Relaxed structures: P-3m1 TiSe2(0001) on P63/mmc PdTe(10-11)

8 cells of TiSe2(0001) on 3 of PdTe(10-11), with [11-20] along [2-1-1-3]; the film is strained by −0.2% and −2.9% in the plane and +1.5% along its normal. The learned potential PET-MAD placed the film on the substrate, for up to three pairs of terminations. DFT then relaxed up to 6 Å on each side of the interface, with the rest of the substrate held and the rest of the film rigid, and the same atoms of each slab alone.

The interface (24 Pd, 32 Se, 24 Te and 16 Ti atoms), relaxed in r2SCAN+rVV10:
96
Lattice="2.085 6.7549 0 -10.4252 6.7549 0 0 0 35.84" pbc="T T F"
Te -2.09 1.889 6.99
Te -8.345 8.643 6.99
Te -4.175 8.643 6.99
Pd -4.172 3.632 7.462
Pd -0.002 3.632 7.462
Te -6.259 5.315 7.492
Te -2.089 5.315 7.492
Pd -6.257 10.387 7.462
Te -8.344 12.07 7.492
Pd -0.006 1.063 8.731
Pd -6.261 7.818 8.731
Pd -2.091 7.818 8.731
Te -4.169 3.468 10.155
Te 0.001 3.468 10.155
Te -6.254 10.223 10.155
Pd -6.256 5.323 10.253
Pd -2.086 5.323 10.253
Pd -8.341 12.078 10.253
Te -8.342 7.201 10.496
Te -4.172 7.201 10.496
Te -0.002 7.201 10.496
Pd -2.085 2.893 11.822
Pd -8.34 9.648 11.822
Pd -4.17 9.648 11.822
Te -8.327 12.201 13.036
Te -6.244 5.447 13.056
Te -2.076 5.416 13.105
Pd -8.322 7.25 13.343
Pd -4.136 7.25 13.36
Pd 0.009 7.241 13.354
Te -6.244 9.087 13.533
Te -2.077 9.075 13.528
Te 0.015 2.328 13.561
Pd -4.178 4.814 14.81
Pd 0.008 4.807 14.817
Pd -6.226 11.559 14.764
Te -8.335 7.325 16.205
Te 0.099 7.324 16.195
Te -4.203 7.37 16.191
Pd -2.082 9.165 16.245
Pd 0.044 2.379 16.348
Pd -6.24 9.157 16.275
Te -8.304 10.946 16.533
Te -6.244 4.232 16.598
Te -2.065 4.166 16.61
Pd -2.047 6.668 17.508
Pd -6.33 6.719 17.86
Pd -8.292 13.232 17.889
Se -0.085 1.511 19.724
Se 0.921 4.841 19.743
Se -8.114 5.626 19.674
Se -7.058 9.034 19.68
Se -4.677 6.446 19.799
Se -3.66 9.837 19.802
Se -2.405 3.951 19.884
Se -1.37 7.323 19.855
Ti -7.963 12.989 21.239
Ti -6.669 7.052 21.259
Ti -8.956 9.606 21.26
Ti -5.61 10.418 21.27
Ti -1.962 1.997 21.373
Ti -4.348 4.494 21.387
Ti -0.934 5.364 21.412
Ti -3.283 7.914 21.411
Se -6.29 5.094 22.844
Se -8.586 7.621 22.784
Se -5.249 8.465 22.845
Se -7.54 11.013 22.786
Se -3.897 2.527 22.923
Se -0.453 3.364 22.87
Se -2.871 5.915 22.917
Se 0.586 6.759 22.87
Se -0.108 1.413 25.895
Se -2.454 3.946 25.895
Se 0.934 4.79 25.895
Se -8.188 5.635 25.895
Se -4.799 6.479 25.895
Se -1.411 7.323 25.895
Se -7.145 9.012 25.895
Se -3.757 9.857 25.895
Ti -2.025 1.985 27.436
Ti -4.371 4.518 27.436
Ti -0.983 5.362 27.436
Ti -6.717 7.051 27.436
Ti -3.328 7.895 27.436
Ti -9.062 9.584 27.436
Ti -5.674 10.428 27.436
Ti -8.02 12.961 27.436
Se -0.564 3.38 28.974
Se -6.298 5.069 28.974
Se -2.91 5.913 28.974
Se 0.478 6.757 28.974
Se -8.644 7.602 28.974
Se -5.256 8.446 28.974
Se -1.867 9.29 28.974
Se -7.601 10.979 28.974

The strained slab of P-3m1 TiSe2(0001) alone (32 Se and 16 Ti atoms), relaxed in r2SCAN+rVV10:
48
Lattice="2.085 6.7549 0 -10.4252 6.7549 0 0 0 22.4" pbc="T T F"
Se -0.018 1.433 6.528
Se -2.364 3.964 6.528
Se 1.024 4.81 6.529
Se -8.098 5.653 6.528
Se -4.709 6.498 6.528
Se -1.321 7.342 6.528
Se -7.055 9.031 6.529
Se -3.667 9.876 6.528
Ti -1.944 1.997 8.074
Ti -4.29 4.527 8.074
Ti -0.901 5.374 8.075
Ti -6.635 7.062 8.074
Ti -3.248 7.904 8.075
Ti -8.982 9.592 8.075
Ti -5.593 10.439 8.074
Ti -7.939 12.969 8.074
Se -3.861 2.555 9.613
Se -0.474 3.398 9.613
Se -6.208 5.087 9.613
Se -2.819 5.932 9.613
Se 0.569 6.776 9.613
Se -8.553 7.621 9.612
Se -5.165 8.464 9.613
Se -7.51 10.999 9.613
Se -0.06 1.42 12.671
Se -2.406 3.953 12.671
Se 0.983 4.797 12.671
Se -8.139 5.642 12.671
Se -4.751 6.486 12.671
Se -1.363 7.33 12.671
Se -7.097 9.019 12.671
Se -3.709 9.863 12.671
Ti -1.977 1.992 14.212
Ti -4.323 4.525 14.212
Ti -0.935 5.369 14.212
Ti -6.668 7.058 14.212
Ti -3.28 7.902 14.212
Ti -9.014 9.591 14.212
Ti -5.626 10.435 14.212
Ti -7.972 12.968 14.212
Se -3.904 2.542 15.75
Se -0.516 3.387 15.75
Se -6.25 5.075 15.75
Se -2.862 5.92 15.75
Se 0.526 6.764 15.75
Se -8.596 7.609 15.75
Se -5.207 8.453 15.75
Se -7.553 10.986 15.75

The interface (24 Pd, 32 Se, 24 Te and 16 Ti atoms), relaxed in r2SCAN+rVV10:
96
Lattice="2.085 6.7549 0 -10.4252 6.7549 0 0 0 35.84" pbc="T T F"
Pd -8.346 6 6.668
Pd -4.176 6 6.668
Pd -0.006 6 6.668
Te -2.085 1.748 7.322
Te -8.34 8.503 7.322
Te -4.17 8.503 7.322
Pd -4.169 3.429 7.75
Pd 0.001 3.429 7.75
Pd -6.254 10.184 7.75
Te -6.258 5.199 7.968
Te -2.088 5.199 7.968
Te -8.344 11.954 7.968
Pd -0.007 1.02 9.185
Pd -6.262 7.774 9.185
Pd -2.092 7.774 9.185
Te -4.17 3.455 10.573
Te 0 3.455 10.573
Te -6.255 10.21 10.573
Pd -6.257 5.342 10.753
Pd -2.087 5.342 10.753
Pd -8.342 12.096 10.753
Te -8.343 7.168 10.998
Te -4.173 7.168 10.998
Te -0.003 7.168 10.998
Pd -2.085 2.893 12.266
Pd -8.34 9.648 12.266
Pd -4.17 9.648 12.266
Te -6.244 5.425 13.559
Te -2.073 5.425 13.574
Te -8.334 12.174 13.569
Te 0.003 2.375 13.949
Pd -8.342 7.284 13.902
Pd -4.156 7.288 13.925
Pd 0.018 7.298 13.931
Te -6.247 9.114 13.941
Te -2.08 9.124 13.943
Pd -4.164 4.768 15.326
Pd -0.006 4.785 15.343
Pd -6.241 11.515 15.309
Pd 0.017 2.2 16.616
Pd -6.237 8.917 16.605
Pd -2.071 8.934 16.609
Te -8.338 7.245 16.657
Te -4.15 7.234 16.683
Te 0.019 7.264 16.689
Te -2.082 3.966 17.033
Te -8.296 10.716 17.012
Te -4.167 10.679 17.036
Se -0.099 0.077 20.094
Se -2.441 2.611 20.135
Se 0.927 3.461 20.127
Se -4.771 5.157 20.088
Se -1.393 5.994 20.107
Se -7.127 7.695 20.085
Se -3.734 8.536 20.103
Se -6.095 11.078 20.089
Ti -6.7 5.72 21.628
Ti -3.315 6.568 21.65
Ti -9.054 8.245 21.64
Ti -5.666 9.1 21.634
Ti -4.365 3.187 21.654
Ti -0.986 4.021 21.676
Ti 0.069 7.391 21.665
Ti -8.008 11.632 21.658
Se -0.545 2.046 23.193
Se -2.907 4.594 23.194
Se 0.494 5.43 23.199
Se -8.624 6.275 23.177
Se -5.247 7.128 23.171
Se -1.86 7.966 23.19
Se -7.585 9.649 23.176
Se -4.206 10.509 23.174
Se -0.125 0.082 26.203
Se -2.471 2.615 26.203
Se 0.917 3.459 26.203
Se -4.817 5.148 26.203
Se -1.429 5.992 26.203
Se -7.162 7.681 26.203
Se -3.774 8.526 26.203
Se -6.12 11.059 26.203
Ti -4.388 3.187 27.744
Ti -1 4.031 27.744
Ti -6.734 5.72 27.744
Ti -3.346 6.564 27.744
Ti 0.043 7.409 27.744
Ti -9.08 8.253 27.744
Ti -5.691 9.097 27.744
Ti -8.037 11.631 27.744
Se -0.582 2.049 29.282
Se -2.927 4.582 29.282
Se 0.461 5.426 29.282
Se -8.661 6.271 29.282
Se -5.273 7.115 29.282
Se -1.885 7.96 29.282
Se -7.619 9.648 29.282
Se -4.23 10.493 29.282
